Relaxed crystal structures

Ag2(ClO4)(SCN) (C2/c), relaxed in HSE06:
{"group": "C2/c", "cell": {"a": 15.677, "b": 4.889, "c": 18.488, "beta": 111.74}, "sites": [["Ag", "4c", 0.25, 0.25, 0], ["Ag", "4e", 0, 0.6983, 0.25], ["Ag", "8f", 0.128, 0.2242, 0.1292], ["C", "8f", 0.035, 0.2597, 0.9353], ["N", "8f", 0.1024, 0.2566, 0.9904], ["S", "8f", 0.062, 0.2651, 0.6418], ["Cl", "8f", 0.1851, 0.1947, 0.3408], ["O", "8f", 0.091, 0.2528, 0.3287], ["O", "8f", 0.1975, 0.0993, 0.8426], ["O", "8f", 0.2076, 0.309, 0.2784], ["O", "8f", 0.2452, 0.3066, 0.4136]]}
